Relaxed structures: SrCa2In4O9

In SrCa2In4O9, every In atom was replaced by Al, Sc, Ga or Tl. Each began in the structure of SrCa2In4O9, and the atoms and the lattice relaxed within its symmetry.

SrCa2In4O9 (R32), relaxed in r2SCAN (VASP):
{"group": "R32", "cell": {"a": 5.698, "c": 24.145}, "sites": [["Ca", "6c", 0, 0, 0.4089], ["In", "6c", 0, 0, 0.1568], ["In", "6c", 0, 0, 0.2804], ["O", "9d", 0, 0.4231, 0], ["O", "18f", 0.0152, 0.6186, 0.4433], ["Sr", "3a", 0, 0, 0]]}

SrCa2Al4O9 (R32), unstable to distortion according to a learned potential, relaxed in PBEsol (VASP):
{"group": "R32", "cell": {"a": 5.23, "c": 21.453}, "sites": [["Al", "6c", 0, 0, 0.158], ["Al", "6c", 0, 0, 0.2823], ["Ca", "6c", 0, 0, 0.416], ["O", "9d", 0, 0.4769, 0], ["O", "18f", 0.0123, 0.5489, 0.4432], ["Sr", "3a", 0, 0, 0]]}

SrCa2Sc4O9 (R32), relaxed in PBEsol (VASP):
{"group": "R32", "cell": {"a": 5.557, "c": 23.36}, "sites": [["Ca", "6c", 0, 0, 0.4105], ["O", "9d", 0, 0.438, 0], ["O", "18f", 0.0103, 0.6019, 0.4431], ["Sc", "6c", 0, 0, 0.1555], ["Sc", "6c", 0, 0, 0.2806], ["Sr", "3a", 0, 0, 0]]}

SrCa2Ga4O9 (R32), unstable to distortion according to a learned potential, relaxed in PBEsol (VASP):
{"group": "R32", "cell": {"a": 5.376, "c": 22.257}, "sites": [["Ca", "6c", 0, 0, 0.4135], ["Ga", "6c", 0, 0, 0.1575], ["Ga", "6c", 0, 0, 0.2817], ["O", "9d", 0, 0.4535, 0], ["O", "18f", 0.0134, 0.5821, 0.4433], ["Sr", "3a", 0, 0, 0]]}

SrCa2Tl4O9 (R32), unstable to distortion according to a learned potential, relaxed in PBEsol (VASP):
{"group": "R32", "cell": {"a": 5.829, "c": 24.929}, "sites": [["Ca", "6c", 0, 0, 0.4065], ["O", "9d", 0, 0.4086, 0], ["O", "18f", 0.0153, 0.6399, 0.4432], ["Sr", "3a", 0, 0, 0], ["Tl", "6c", 0, 0, 0.1559], ["Tl", "6c", 0, 0, 0.2793]]}

SrCa2Ga4O9 (R32), held on the lattice of SrCa2In4O9, relaxed in r2SCAN (VASP):
{"group": "R32", "cell": {"a": 5.698, "c": 24.145}, "sites": [["Ca", "6c", 0, 0, 0.4081], ["Ga", "6c", 0, 0, 0.1577], ["Ga", "6c", 0, 0, 0.279], ["O", "9d", 0, 0.4548, 0], ["O", "18f", 0.0204, 0.5762, 0.445], ["Sr", "3a", 0, 0, 0]]}

SrCa2Ga4O9 (R32), held on the lattice of SrCa2In4O9, relaxed in PBEsol (VASP):
{"group": "R32", "cell": {"a": 5.681, "c": 24.095}, "sites": [["Ca", "6c", 0, 0, 0.4079], ["Ga", "6c", 0, 0, 0.1587], ["Ga", "6c", 0, 0, 0.2791], ["O", "9d", 0, 0.4499, 0], ["O", "18f", 0.0218, 0.5833, 0.4451], ["Sr", "3a", 0, 0, 0]]}
